Relaxed point defects in CuLi3Si2Sr2O8 (P21212)

Each is one defect in a periodic cell, named by the atoms that it adds and removes. Nearby atoms may have rearranged, and its site needn't be the most stable one. Unless it was free, the lattice is the bulk crystal's, which may come from another functional.

One Sr vacancy (Cu8Li24O64Si16Sr15, charge -2), relaxed in r2SCAN:
127
Lattice="-10.4315 0 0 -5.2158 10.3979 0 0 0 -13.4114" pbc="T T T"
Cu -10.531 0.34 -13.034
Cu -2.28 2.51 -12.983
Cu -8.148 2.687 -12.986
Cu -10.331 4.862 -13.037
O -8.712 0.876 -12.66
O -12.148 4.32 -12.659
O -3.484 0.993 -12.609
O -6.945 4.206 -12.611
O -8.794 6.076 -12.633
O -3.605 6.186 -12.55
O -6.852 9.52 -12.634
O -12.04 9.408 -12.549
Sr -5.217 2.598 -11.739
Sr -10.443 7.711 -11.697
Sr -5.202 7.885 -11.701
Si -2.606 0.003 -11.623
Si -7.824 5.194 -11.624
Si -2.651 5.223 -11.635
Si -12.995 10.372 -11.635
O -6.832 6.188 -10.79
O -8.813 9.407 -10.789
O -6.865 0.95 -10.699
O -3.566 4.247 -10.701
O -12.104 6.121 -10.68
O -13.973 9.474 -10.68
O -1.71 0.879 -10.597
O -8.72 4.316 -10.598
Li -10.335 0.374 -10.265
Li -10.534 4.807 -10.279
Li -8.025 2.569 -10.172
Li -2.412 2.625 -10.167
Li -5.21 5.219 -10.057
Li -10.434 10.378 -10.058
Li -13.038 7.798 -10.028
Li -7.821 7.797 -10.049
O -4.293 1.617 -9.321
O -6.135 3.582 -9.321
O -9.414 6.913 -9.293
O -4.259 6.858 -9.319
O -11.385 8.738 -9.319
O -6.226 8.685 -9.295
O -9.433 1.656 -9.177
O -11.431 3.537 -9.176
Sr -7.824 0 -8.357
Sr -2.581 0.014 -8.378
Si -5.214 2.599 -8.385
Sr -13.036 5.199 -8.358
Sr -7.85 5.18 -8.379
Si -10.414 7.811 -8.367
Si -5.229 7.785 -8.367
Si -10.431 2.597 -8.299
O -6.172 1.667 -7.411
O -4.256 3.53 -7.41
O -6.146 6.814 -7.397
O -11.365 6.86 -7.409
O -14.71 8.734 -7.408
O -9.5 8.782 -7.394
O -0.938 1.632 -7.337
O -9.492 3.562 -7.339
Li -5.212 0.02 -6.73
Li -7.829 2.594 -6.727
Li -2.6 2.603 -6.726
Li -10.438 5.205 -6.72
Li -5.218 5.177 -6.732
Li -13.037 7.797 -6.712
Li -7.823 7.797 -6.747
Li -15.638 10.389 -6.719
O -8.765 0.935 -5.987
O -3.558 0.942 -5.993
O -12.095 4.262 -5.987
O -6.87 4.254 -5.994
O -8.762 6.168 -5.996
O -3.553 6.152 -6.003
O -12.091 9.443 -6.001
O -6.882 9.425 -5.995
Sr -10.43 2.598 -5.083
Sr -5.215 2.599 -5.074
Sr -10.431 7.816 -5.062
Sr -5.214 7.778 -5.063
Si -13.043 5.209 -5.036
Si -7.821 5.206 -5.048
Si -13.034 10.385 -5.036
Si -7.823 10.388 -5.048
O -6.859 0.935 -4.096
O -1.648 0.935 -4.11
O -8.781 4.261 -4.111
O -3.571 4.261 -4.097
O -6.874 6.145 -4.082
O -12.095 6.165 -4.09
O -13.982 9.429 -4.089
O -8.77 9.449 -4.081
Li -5.216 0.022 -3.355
Li -7.828 2.598 -3.42
Li -2.602 2.598 -3.422
Li -10.429 5.198 -3.4
Li -5.214 5.175 -3.356
Li -7.822 7.797 -3.372
Li -5.216 10.396 -3.4
Li -13.039 7.797 -3.336
O -9.476 1.644 -2.817
O -11.386 3.552 -2.818
O -4.228 1.697 -2.741
O -6.201 3.499 -2.741
O -9.489 6.847 -2.709
O -4.29 6.822 -2.723
O -6.155 8.747 -2.708
O -11.356 8.771 -2.723
Si -10.431 2.599 -1.883
Si -5.214 2.598 -1.784
Si -10.449 7.79 -1.776
Si -5.195 7.804 -1.775
Sr -2.593 0.032 -1.716
Sr -7.87 0.064 -1.669
Sr -12.992 5.133 -1.67
Sr -7.837 5.163 -1.717
O -0.964 1.643 -0.987
O -9.467 3.555 -0.987
O -6.094 1.602 -0.823
O -4.334 3.593 -0.822
O -11.402 6.873 -0.818
O -6.16 6.882 -0.782
O -14.671 8.719 -0.818
O -9.484 8.712 -0.782
Cu -5.222 5.222 -0.198
Cu -13.037 7.796 -0.204
Cu -7.823 7.797 -0.157
Cu -10.422 10.372 -0.197

One Si vacancy (Cu8Li24O64Si15Sr16, charge -4), loosely relaxed in r2SCAN:
127
Lattice="-10.4315 0 0 -5.2158 10.3979 0 0 0 -13.4114" pbc="T T T"
Cu -5.169 5.264 -13.315
Cu -7.823 7.798 -13.259
Cu -10.478 10.332 -13.315
Cu -13.04 7.798 -13.232
O -8.731 0.874 -12.603
O -12.132 4.324 -12.602
O -8.676 6.238 -12.459
O -3.558 6.21 -12.533
O -12.09 9.387 -12.535
O -6.971 9.359 -12.459
O -3.733 0.817 -12.431
O -6.699 4.38 -12.43
Sr -10.432 2.598 -12.002
Sr -5.216 2.601 -11.7
Sr -10.392 7.751 -11.654
Sr -5.254 7.846 -11.656
Si -13.037 5.216 -11.609
Si -13.041 10.38 -11.609
Si -7.766 5.238 -11.544
Si -7.881 10.358 -11.544
O -6.867 0.932 -10.678
O -3.564 4.267 -10.676
O -1.702 0.934 -10.647
O -8.73 4.264 -10.647
O -12.093 6.151 -10.647
O -13.986 9.444 -10.647
O -6.865 6.186 -10.529
O -8.782 9.411 -10.528
Li -7.88 2.596 -10.059
Li -2.552 2.602 -10.059
Li -5.202 0.002 -10.033
Li -10.444 0.081 -10.042
Li -10.418 5.117 -10.041
Li -5.229 5.196 -10.032
Li -13.039 7.798 -10.019
Li -7.824 7.798 -9.974
O -9.471 1.645 -9.291
O -4.266 1.655 -9.312
O -6.166 3.543 -9.311
O -11.393 3.552 -9.29
O -9.494 6.823 -9.296
O -4.262 6.864 -9.304
O -11.385 8.732 -9.304
O -6.153 8.774 -9.297
Si -10.431 2.599 -8.357
Si -5.216 2.599 -8.365
Si -10.432 7.785 -8.356
Si -5.216 7.812 -8.357
Sr -7.824 0.002 -8.34
Sr -2.603 0.014 -8.332
Sr -7.827 5.185 -8.333
Sr -2.608 5.196 -8.339
O -0.953 1.643 -7.42
O -6.159 1.651 -7.413
O -4.272 3.547 -7.413
O -9.478 3.555 -7.42
O -11.376 6.84 -7.403
O -6.175 6.865 -7.411
O -9.471 8.731 -7.411
O -14.703 8.755 -7.404
Li -5.227 0.006 -6.686
Li -10.413 0.072 -6.669
Li -7.896 2.591 -6.664
Li -2.536 2.607 -6.664
Li -10.449 5.125 -6.669
Li -5.205 5.192 -6.686
Li -13.039 7.798 -6.678
Li -7.823 7.798 -6.682
O -8.734 0.924 -6.054
O -12.128 4.273 -6.053
O -3.577 6.157 -6.112
O -12.071 9.439 -6.111
O -3.548 0.945 -6.013
O -6.884 4.253 -6.014
O -8.773 6.148 -6.005
O -6.874 9.448 -6.005
Sr -5.217 2.599 -5.07
Si -2.641 5.218 -5.095
Sr -10.464 7.794 -5.082
Sr -5.183 7.805 -5.082
Si -13.007 10.378 -5.092
Si -7.81 5.215 -5.047
Si -7.837 10.381 -5.046
Sr -10.428 2.594 -4.698
O -6.709 0.845 -4.211
O -3.722 4.352 -4.212
O -6.839 6.187 -4.152
O -12.185 6.286 -4.22
O -13.894 9.308 -4.219
O -8.808 9.409 -4.151
O -1.711 0.901 -4.059
O -8.721 4.297 -4.06
Li -5.244 5.23 -3.394
Li -13.039 7.797 -3.417
Li -7.823 7.798 -3.41
Li -10.404 10.366 -3.395
Li -10.416 0.036 -3.343
Li -7.864 2.593 -3.329
Li -2.568 2.604 -3.328
Li -10.446 5.162 -3.343
O -9.195 1.371 -3.075
O -11.667 3.825 -3.079
O -9.469 6.872 -2.772
O -6.177 8.723 -2.772
O -4.3 1.631 -2.725
O -6.133 3.567 -2.725
O -4.26 6.875 -2.727
O -11.386 8.721 -2.726
Sr -7.849 0.018 -1.817
Si -5.216 2.599 -1.785
Sr -13.017 5.183 -1.812
Si -10.412 7.792 -1.805
Si -5.234 7.804 -1.805
Sr -2.578 0.02 -1.684
Sr -7.853 5.178 -1.683
O -6.167 6.852 -0.856
O -9.48 8.745 -0.855
O -6.172 1.673 -0.804
O -4.26 3.525 -0.804
O -11.342 6.836 -0.828
O -14.736 8.761 -0.829
Cu -10.411 0.04 -0.358
O -1.185 1.443 -0.352
Cu -7.842 2.569 -0.359
Cu -2.59 2.63 -0.361
O -9.246 3.756 -0.351
Cu -10.451 5.159 -0.357

One Si vacancy (Cu8Li24O64Si15Sr16, charge -3, atomic moments summing to 1 μB), loosely relaxed in r2SCAN:
127
Lattice="-10.4315 0 0 -5.2158 10.3979 0 0 0 -13.4114" pbc="T T T"
Cu -5.177 5.256 -13.268
Cu -13.04 7.799 -13.307
Cu -10.469 10.34 -13.267
Cu -7.823 7.799 -13.229
O -8.723 0.885 -12.629
O -12.142 4.311 -12.628
O -3.556 6.201 -12.556
O -12.091 9.395 -12.555
O -3.693 0.847 -12.492
O -6.738 4.352 -12.493
O -8.692 6.217 -12.504
O -6.952 9.38 -12.505
Sr -10.431 2.601 -11.878
Sr -5.216 2.598 -11.701
Sr -10.395 7.754 -11.666
Sr -5.252 7.841 -11.664
Si -13.045 5.22 -11.618
Si -7.776 5.227 -11.578
Si -13.034 10.376 -11.619
Si -7.869 10.37 -11.579
O -6.875 0.936 -10.69
O -1.689 0.947 -10.681
O -8.742 4.252 -10.682
O -3.558 4.263 -10.689
O -12.084 6.146 -10.675
O -13.993 9.448 -10.674
O -6.866 6.165 -10.568
O -8.779 9.431 -10.569
Li -5.205 -0.001 -10.024
Li -10.452 0.054 -10.025
Li -7.856 2.605 -10.038
Li -2.576 2.594 -10.038
Li -10.41 5.145 -10.024
Li -5.226 5.198 -10.023
Li -13.039 7.798 -10.018
Li -7.824 7.798 -9.995
O -9.477 1.647 -9.325
O -4.267 1.653 -9.319
O -6.166 3.543 -9.319
O -11.387 3.551 -9.324
O -9.491 6.83 -9.314
O -4.259 6.86 -9.311
O -11.386 8.736 -9.312
O -6.155 8.766 -9.315
Si -10.432 2.599 -8.377
Si -5.216 2.598 -8.369
Si -10.432 7.785 -8.365
Si -5.214 7.811 -8.365
Sr -7.83 0.009 -8.337
Sr -2.605 0.007 -8.336
Sr -7.826 5.191 -8.337
Sr -2.602 5.189 -8.337
O -0.957 1.641 -7.45
O -6.163 1.653 -7.419
O -4.268 3.544 -7.419
O -9.475 3.557 -7.45
O -11.375 6.834 -7.417
O -6.175 6.865 -7.42
O -9.471 8.73 -7.42
O -14.704 8.762 -7.416
Li -5.225 0.004 -6.693
Li -10.422 0.087 -6.662
Li -7.905 2.602 -6.657
Li -2.527 2.596 -6.657
Li -10.442 5.111 -6.662
Li -5.206 5.194 -6.692
Li -13.039 7.798 -6.691
Li -7.823 7.797 -6.683
O -3.578 6.155 -6.113
O -12.069 9.439 -6.113
O -8.738 0.935 -6.037
O -3.555 0.942 -6.006
O -12.126 4.263 -6.036
O -6.878 4.256 -6.007
O -8.775 6.142 -6.003
O -6.872 9.452 -6.002
Sr -5.217 2.599 -5.072
Si -2.646 5.219 -5.098
Sr -10.458 7.783 -5.091
Sr -5.188 7.814 -5.089
Si -13.003 10.377 -5.099
Si -7.81 5.214 -5.042
Si -7.836 10.382 -5.043
Sr -10.431 2.599 -4.635
O -6.716 0.846 -4.202
O -3.716 4.352 -4.201
O -12.182 6.274 -4.216
O -13.896 9.322 -4.215
O -1.719 0.905 -4.05
O -8.714 4.292 -4.051
O -6.843 6.192 -4.145
O -8.803 9.406 -4.144
Li -5.256 5.239 -3.406
Li -13.039 7.798 -3.442
Li -7.823 7.798 -3.402
Li -10.393 10.357 -3.407
Li -10.405 0.036 -3.33
Li -7.848 2.578 -3.323
Li -2.583 2.621 -3.323
Li -10.458 5.163 -3.329
O -9.194 1.377 -2.988
O -11.667 3.821 -2.987
O -4.305 1.622 -2.688
O -6.128 3.576 -2.687
O -9.464 6.843 -2.743
O -4.269 6.906 -2.735
O -11.376 8.689 -2.736
O -6.182 8.756 -2.742
Si -5.216 2.599 -1.752
Sr -2.637 5.217 -1.843
Si -10.412 7.771 -1.793
Si -5.235 7.824 -1.794
Sr -13.008 10.378 -1.844
Sr -2.598 0.012 -1.68
Sr -7.837 5.187 -1.68
O -6.202 1.698 -0.776
O -4.229 3.499 -0.774
O -11.34 6.806 -0.814
O -6.152 6.86 -0.844
O -9.494 8.735 -0.843
O -14.74 8.789 -0.814
O -1.159 1.453 -0.417
O -9.272 3.747 -0.41
Cu -10.342 0.121 -0.297
Cu -7.935 2.508 -0.291
Cu -2.494 2.69 -0.287
Cu -10.524 5.078 -0.301

One interstitial O atom (Cu8Li24O65Si16Sr16, charge -2), loosely relaxed in r2SCAN:
129
Lattice="-10.4315 0 0 -5.2158 10.3979 0 0 0 -13.4114" pbc="T T T"
Cu -5.245 10.379 -13.39
Cu -2.488 2.534 -13.207
Cu -10.472 5.218 -13.247
Cu -13.046 7.805 -13.19
Cu -7.832 7.669 -13.132
O -6.528 5.78 -12.811
O -3.443 6.129 -12.651
O -8.799 0.889 -12.576
O -3.496 0.911 -12.645
O -12.073 4.209 -12.558
O -12.136 9.435 -12.639
O -8.891 6.064 -12.479
O -6.893 9.38 -12.533
O -7.235 3.581 -11.97
Sr -5.269 7.62 -11.703
Sr -10.418 7.828 -11.653
Sr -5.163 2.493 -11.61
Sr -10.239 2.697 -11.63
Si -13.016 5.196 -11.615
Si -7.715 5.161 -11.588
Si -13.055 10.36 -11.624
Si -7.811 10.388 -11.616
O -6.839 0.865 -10.694
O -1.64 0.952 -10.697
O -3.563 4.265 -10.692
O -13.986 9.42 -10.663
O -8.806 9.51 -10.655
O -12.093 6.143 -10.65
O -8.885 4.444 -10.49
O -6.91 6.101 -10.437
Li -7.7 2.806 -10.236
Li -5.216 10.375 -10.087
Li -2.548 2.612 -10.043
Li -5.255 5.171 -9.964
Li -10.434 5.294 -9.975
Li -13.065 7.804 -10.006
Li -7.828 7.761 -10.005
Li -10.438 10.381 -9.956
O -9.504 1.659 -9.32
O -4.242 1.656 -9.272
O -11.418 3.556 -9.276
O -4.257 6.842 -9.292
O -9.497 6.933 -9.275
O -11.411 8.78 -9.255
O -6.166 8.753 -9.316
O -6.133 3.55 -9.24
Sr -2.587 0.001 -8.352
Sr -7.833 0.062 -8.38
Si -10.437 2.61 -8.361
Si -5.214 7.81 -8.37
Si -5.188 2.603 -8.314
Sr -7.865 5.208 -8.349
Sr -2.612 5.207 -8.336
Si -10.444 7.842 -8.317
O -6.139 1.651 -7.37
O -0.945 1.656 -7.398
O -9.498 3.543 -7.383
O -4.235 3.546 -7.359
O -11.381 6.869 -7.373
O -6.154 6.879 -7.391
O -14.682 8.774 -7.435
O -9.484 8.778 -7.365
Li -10.423 0.036 -6.73
Li -5.2 0.016 -6.709
Li -7.802 2.621 -6.716
Li -2.58 2.592 -6.678
Li -10.432 5.232 -6.708
Li -5.236 5.221 -6.702
Li -13.014 7.837 -6.714
Li -7.813 7.807 -6.693
O -3.57 0.942 -6.02
O -8.754 0.962 -5.987
O -6.88 4.242 -6.002
O -12.081 4.279 -5.996
O -8.784 6.15 -6.003
O -3.545 6.163 -6.007
O -12.04 9.484 -6.047
O -6.864 9.489 -6.041
Si -7.757 0.019 -5.07
Si -2.584 0.031 -5.064
Sr -5.182 2.614 -5.064
Sr -10.398 2.678 -5.086
Si -7.812 5.217 -5.053
Sr -5.19 7.855 -5.13
Si -13.034 5.222 -5.043
Sr -10.393 7.824 -5.031
O -1.644 1.058 -4.193
O -6.83 6.18 -4.17
O -6.82 0.971 -4.115
O -8.751 4.287 -4.08
O -3.547 4.276 -4.09
O -12.09 6.174 -4.093
O -13.877 9.438 -4.131
O -8.713 9.47 -4.084
Li -10.319 0.179 -3.612
Li -5.193 0.001 -3.358
Li -7.789 2.634 -3.377
Li -2.568 2.603 -3.366
Li -5.236 5.247 -3.404
Li -13.047 7.8 -3.405
Li -10.411 5.225 -3.35
Li -7.718 7.722 -3.246
O -5.895 9.061 -3.063
O -4.216 1.621 -2.767
O -9.45 1.7 -2.791
O -6.114 3.543 -2.758
O -11.363 3.586 -2.694
O -9.495 6.861 -2.736
O -4.354 6.879 -2.717
O -11.395 8.74 -2.74
Si -5.34 7.975 -1.975
Si -10.41 2.592 -1.804
Si -5.171 2.568 -1.848
Si -10.452 7.789 -1.789
Sr -13.057 5.25 -1.72
Sr -13.129 10.338 -1.721
Sr -7.728 10.257 -1.744
Sr -7.807 5.264 -1.618
O -6.782 7.425 -1.489
O -6.135 1.624 -0.89
O -0.924 1.597 -0.902
O -4.169 3.465 -0.89
O -11.396 6.825 -0.863
O -9.466 3.487 -0.801
O -9.547 8.742 -0.799
O -4.431 8.684 -0.8
Cu -10.434 10.396 -0.275
Cu -7.765 2.577 -0.189
Cu -5.221 4.767 -0.082

One interstitial O atom (Cu8Li24O65Si16Sr16, charge -1, atomic moments summing to 1 μB), loosely relaxed in r2SCAN:
129
Lattice="-10.4315 0 0 -5.2158 10.3979 0 0 0 -13.4114" pbc="T T T"
Cu -10.406 5.219 -13.386
Cu -7.925 7.438 -13.393
Cu -5.253 10.377 -13.361
Cu -2.508 2.544 -13.218
Cu -13.105 7.78 -13.216
O -6.705 6.024 -12.89
O -3.474 0.874 -12.693
O -12.17 9.439 -12.686
O -8.797 0.931 -12.576
O -12.093 4.227 -12.583
O -3.527 6.103 -12.63
O -6.88 9.349 -12.538
O -8.987 6.159 -12.311
O -6.986 3.783 -12.061
Sr -5.095 2.461 -11.614
Sr -10.331 2.664 -11.631
Si -7.732 5.222 -11.574
Si -2.609 5.185 -11.619
Sr -5.257 7.682 -11.641
Sr -10.523 7.86 -11.593
Si -13.056 10.375 -11.643
Si -7.802 10.355 -11.636
O -6.824 0.871 -10.722
O -1.665 0.941 -10.702
O -3.559 4.244 -10.677
O -12.115 6.143 -10.669
O -13.978 9.431 -10.677
O -8.808 9.478 -10.684
O -8.83 4.354 -10.571
O -6.898 6.12 -10.44
Li -7.651 2.789 -10.288
Li -5.217 10.383 -10.059
Li -2.555 2.602 -9.998
Li -5.248 5.147 -9.969
Li -10.404 5.262 -10.033
Li -13.082 7.802 -9.978
Li -7.855 7.765 -9.973
Li -10.426 10.379 -9.935
O -9.506 1.644 -9.325
O -4.239 1.64 -9.266
O -11.394 3.557 -9.295
O -4.255 6.842 -9.283
O -9.514 6.889 -9.266
O -11.409 8.764 -9.256
O -6.161 8.755 -9.308
O -6.13 3.534 -9.247
Sr -7.827 0.062 -8.373
Si -10.429 2.605 -8.367
Sr -7.852 5.183 -8.351
Si -5.213 7.806 -8.359
Si -5.185 2.595 -8.312
Sr -13.03 5.205 -8.333
Si -10.446 7.822 -8.31
Sr -7.801 10.395 -8.337
O -6.135 1.643 -7.368
O -0.946 1.661 -7.404
O -9.49 3.537 -7.391
O -4.225 3.543 -7.369
O -11.389 6.87 -7.357
O -6.158 6.875 -7.388
O -14.68 8.774 -7.429
O -9.476 8.768 -7.379
Li -10.421 0.039 -6.728
Li -5.193 0.015 -6.708
Li -7.792 2.607 -6.714
Li -2.578 2.594 -6.672
Li -10.429 5.233 -6.718
Li -5.225 5.22 -6.712
Li -13.011 7.834 -6.706
Li -7.807 7.804 -6.699
O -12.03 9.48 -6.056
O -3.565 0.94 -6.009
O -8.751 0.955 -5.961
O -6.871 4.238 -6.024
O -12.072 4.286 -5.984
O -8.781 6.153 -6.016
O -3.552 6.156 -6.001
O -6.858 9.484 -6.03
Si -7.734 0.009 -5.065
Si -2.574 0.032 -5.057
Sr -5.164 2.613 -5.066
Sr -10.4 2.68 -5.095
Si -7.807 5.211 -5.087
Sr -5.173 7.86 -5.128
Si -13.031 5.229 -5.036
Sr -10.397 7.834 -5.031
O -1.635 1.062 -4.188
O -6.833 6.164 -4.177
O -6.788 0.962 -4.119
O -8.744 4.278 -4.108
O -3.536 4.276 -4.076
O -12.099 6.189 -4.082
O -13.833 9.425 -4.111
O -8.699 9.474 -4.064
Li -10.275 0.205 -3.624
Li -7.772 2.577 -3.428
Li -2.556 2.607 -3.369
Li -10.458 5.23 -3.367
Li -5.203 5.239 -3.442
Li -13.033 7.796 -3.366
Li -5.172 0.019 -3.334
Li -7.749 7.751 -3.304
O -5.85 9.102 -3.059
O -9.424 1.724 -2.763
O -6.111 3.516 -2.762
O -4.182 1.645 -2.685
O -11.359 3.59 -2.688
O -9.507 6.843 -2.74
O -4.377 6.868 -2.7
O -11.345 8.776 -2.656
Si -5.343 7.991 -1.985
Si -10.395 2.618 -1.789
Si -5.193 2.563 -1.794
Sr -7.785 5.176 -1.844
Si -10.437 7.758 -1.756
Sr -2.667 5.211 -1.684
Sr -13.128 10.348 -1.698
Sr -7.703 10.286 -1.74
O -6.843 7.472 -1.581
O -6.16 1.589 -0.876
O -0.893 1.627 -0.865
O -9.451 3.545 -0.8
O -4.299 3.513 -0.777
O -11.41 6.806 -0.845
O -4.465 8.66 -0.768
O -9.465 8.62 -0.712
Cu -10.406 10.348 -0.176
Cu -7.768 2.625 -0.076
Cu -5.355 4.898 -0.025

One interstitial Sr atom (Cu8Li24O64Si16Sr17, charge +2), loosely relaxed in r2SCAN:
129
Lattice="-10.4315 0 0 -5.2158 10.3979 0 0 0 -13.4114" pbc="T T T"
Cu -13.047 7.794 -13.273
Cu -7.817 2.566 -13.216
Cu -2.631 2.621 -13.211
Cu -7.826 7.786 -12.762
O -8.77 0.951 -12.666
O -3.526 0.954 -12.663
O -12.112 4.24 -12.668
O -6.923 4.232 -12.663
O -3.518 6.145 -12.693
O -12.148 9.444 -12.693
O -8.761 6.162 -12.593
O -6.909 9.419 -12.594
Sr -10.501 7.815 -11.751
Si -2.626 0.014 -11.653
Sr -10.439 2.595 -11.744
Sr -5.223 2.595 -11.735
Si -13.031 5.195 -11.693
Si -7.821 5.173 -11.654
Sr -5.157 7.779 -11.744
Si -13.064 10.394 -11.692
O -6.868 0.904 -10.753
O -3.579 4.29 -10.75
O -12.046 6.113 -10.764
O -14.045 9.478 -10.758
O -1.652 0.935 -10.72
O -8.792 4.254 -10.716
O -6.843 6.097 -10.727
O -8.821 9.492 -10.723
Li -13.044 7.792 -10.167
Li -7.833 2.528 -10.119
Li -2.613 2.663 -10.122
Li -5.208 5.195 -10.059
Li -7.832 7.796 -10.093
Li -10.454 10.396 -10.057
Li -10.437 0.016 -10.049
Li -10.44 5.177 -10.049
O -4.198 6.911 -9.518
O -11.459 8.678 -9.525
O -9.488 1.638 -9.358
O -4.271 1.685 -9.414
O -6.176 3.508 -9.416
O -11.39 3.554 -9.365
O -9.374 6.931 -9.176
O -6.284 8.664 -9.182
Si -5.129 7.727 -8.46
Si -10.535 7.864 -8.46
Sr -2.646 0.18 -8.449
Si -10.441 2.598 -8.417
Si -5.225 2.596 -8.436
Sr -7.801 5.012 -8.446
Sr -2.636 5.211 -8.408
Sr -13.025 10.375 -8.411
O -5.911 6.589 -7.558
O -9.757 9.004 -7.559
O -6.171 1.646 -7.48
O -0.962 1.668 -7.458
O -9.492 3.53 -7.457
O -4.28 3.545 -7.477
O -11.43 6.894 -7.488
O -14.669 8.696 -7.484
Sr -7.838 7.795 -6.935
Li -10.393 0.037 -6.802
Li -10.485 5.155 -6.796
Li -13.05 7.793 -6.784
Li -5.285 0.083 -6.676
Li -7.856 2.536 -6.74
Li -2.601 2.658 -6.736
Li -5.164 5.111 -6.675
O -8.801 0.939 -6.011
O -3.502 1.017 -6.042
O -6.954 4.174 -6.047
O -12.081 4.254 -6.011
O -3.497 6.17 -6.011
O -12.172 9.42 -6.015
O -8.961 5.99 -5.935
O -6.701 9.609 -5.95
Si -2.578 0.078 -5.067
Sr -10.444 2.594 -5.084
Sr -5.229 2.595 -5.107
Si -7.873 5.106 -5.062
Si -13.023 5.196 -5.052
Sr -10.597 7.783 -5.087
Sr -5.076 7.805 -5.083
Si -13.077 10.392 -5.053
O -6.866 6.169 -4.304
O -8.792 9.4 -4.315
O -6.869 0.926 -4.134
O -3.586 4.261 -4.137
O -12.09 6.119 -4.05
O -14.012 9.467 -4.054
O -1.709 0.982 -4.017
O -8.747 4.2 -4.019
Li -7.84 7.778 -3.765
Li -5.229 5.197 -3.453
Li -10.44 10.39 -3.452
Li -0.035 0.016 -3.381
Li -7.82 2.535 -3.444
Li -2.637 2.651 -3.448
Li -10.418 5.169 -3.385
Li -13.052 7.792 -3.345
O -4.276 1.663 -2.795
O -6.178 3.523 -2.795
O -4.305 6.875 -2.776
O -11.365 8.709 -2.781
O -9.476 1.664 -2.728
O -11.411 3.521 -2.729
O -9.303 6.93 -2.681
O -6.365 8.651 -2.682
Si -10.442 2.595 -1.793
Si -5.226 2.595 -1.844
Si -10.394 7.822 -1.821
Si -5.275 7.764 -1.816
Sr -2.636 0.179 -1.735
Sr -7.812 5.012 -1.736
Sr -2.619 5.189 -1.747
Sr -13.047 10.396 -1.747
Li -7.832 7.801 -1.611
O -6.152 1.642 -0.869
O -4.3 3.547 -0.869
O -6.236 6.803 -0.875
O -11.316 6.867 -0.855
O -14.783 8.724 -0.858
O -9.433 8.787 -0.885
O -0.918 1.644 -0.795
O -9.532 3.547 -0.799
Cu -10.439 5.207 -0.285
Cu -5.227 10.382 -0.289
Cu -5.22 0 -0.233
Cu -5.229 5.19 -0.224

O in place of one Li atom (Cu8Li23O65Si16Sr16, charge -1), loosely relaxed in r2SCAN:
128
Lattice="-10.4315 0 0 -5.2158 10.3979 0 0 0 -13.4114" pbc="T T T"
Cu -7.82 2.604 -13.222
Cu -2.609 2.616 -13.212
Cu -13.027 7.802 -13.217
Cu -7.816 7.796 -13.206
O -8.738 0.96 -12.592
O -3.519 0.957 -12.602
O -6.883 4.248 -12.621
O -12.098 4.264 -12.631
O -3.532 6.148 -12.635
O -8.752 6.15 -12.621
O -6.897 9.444 -12.597
O -12.111 9.45 -12.599
Sr -10.429 2.616 -11.717
Sr -5.206 2.582 -11.687
Si -7.815 5.201 -11.652
Sr -10.425 7.827 -11.684
Sr -5.197 7.793 -11.701
Si -7.812 0.005 -11.611
Si -2.6 0.005 -11.612
Si -13.03 5.21 -11.648
O -6.848 0.933 -10.677
O -1.622 0.936 -10.695
O -8.764 4.266 -10.712
O -3.549 4.251 -10.725
O -6.862 6.138 -10.718
O -12.085 6.169 -10.719
O -13.997 9.472 -10.686
O -8.775 9.476 -10.676
Li -5.215 5.159 -10.08
Li -10.406 5.253 -10.076
Li -10.409 0.007 -10.034
Li -7.824 2.583 -10.039
Li -2.572 2.593 -10.005
Li -13.058 7.839 -9.961
Li -7.797 7.828 -10.036
Li -5.195 0.007 -9.923
O -11.321 3.669 -9.482
O -4.318 6.731 -9.457
O -6.091 8.734 -9.358
O -9.519 1.684 -9.35
O -4.214 1.663 -9.311
O -6.155 3.527 -9.341
O -9.456 6.88 -9.341
O -11.385 8.761 -9.29
Si -10.464 2.703 -8.463
Si -5.19 2.599 -8.379
Sr -13.022 5.214 -8.371
Sr -7.801 5.202 -8.396
Si -5.147 7.736 -8.446
Si -10.409 7.812 -8.371
Sr -7.924 0.033 -8.253
Sr -2.451 0.005 -8.274
O -1.138 1.932 -7.564
O -14.422 8.49 -7.588
O -9.475 3.586 -7.484
O -6.145 6.87 -7.451
O -6.125 1.646 -7.427
O -4.27 3.575 -7.423
O -11.33 6.835 -7.416
O -9.451 8.755 -7.424
Li -7.877 7.682 -6.764
Li -10.425 10.39 -6.75
Li -7.79 2.659 -6.737
Li -2.668 2.674 -6.713
Li -10.411 5.176 -6.68
Li -5.2 5.211 -6.704
Li -12.93 7.757 -6.714
O -6.134 9.808 -6.338
O -12.071 4.245 -5.962
O -6.861 4.267 -6.027
O -8.772 6.142 -6.014
O -3.535 6.128 -6.001
O -3.569 0.942 -5.938
O -8.552 1.094 -5.948
O -12.04 9.454 -5.947
O -7.271 9.123 -5.6
Sr -10.485 2.377 -5.24
Sr -5.127 7.891 -5.191
Si -7.822 5.193 -5.062
Si -7.752 0.038 -5.002
Sr -5.252 2.601 -5.047
Si -13.03 5.194 -5.032
Sr -10.416 7.806 -5.031
Si -2.791 0.038 -4.839
O -8.788 4.228 -4.144
O -3.57 4.259 -4.086
O -6.868 6.141 -4.113
O -12.087 6.155 -4.084
O -13.965 9.497 -4.088
O -6.815 0.925 -3.977
O -1.729 0.919 -3.994
O -8.963 9.539 -3.884
Li -10.449 5.117 -3.456
Li -7.881 2.588 -3.443
Li -2.609 2.631 -3.372
Li -5.211 5.257 -3.422
Li -13.05 7.816 -3.398
Li -7.77 7.818 -3.444
Li -5.234 10.373 -3.405
Li -5.289 0.022 -3.218
O -9.502 1.645 -2.759
O -4.234 1.708 -2.7
O -11.417 3.527 -2.723
O -6.187 3.541 -2.721
O -9.471 6.879 -2.725
O -4.247 6.893 -2.736
O -11.449 8.7 -2.664
O -6.186 8.755 -2.722
Si -10.436 2.593 -1.814
Si -5.218 2.624 -1.777
Sr -7.828 5.209 -1.767
Si -10.441 7.785 -1.764
Si -5.222 7.811 -1.802
Sr -7.855 0.011 -1.707
Sr -13.039 5.216 -1.721
Sr -2.616 0.009 -1.635
O -9.474 3.542 -0.864
O -6.136 1.651 -0.806
O -0.907 1.657 -0.795
O -4.296 3.572 -0.793
O -11.344 6.819 -0.781
O -6.158 6.851 -0.841
O -9.524 8.746 -0.78
O -14.734 8.752 -0.804
Cu -10.425 0.005 -0.187
Cu -5.237 0 -0.21
Cu -10.407 5.169 -0.208
Cu -5.228 5.221 -0.209
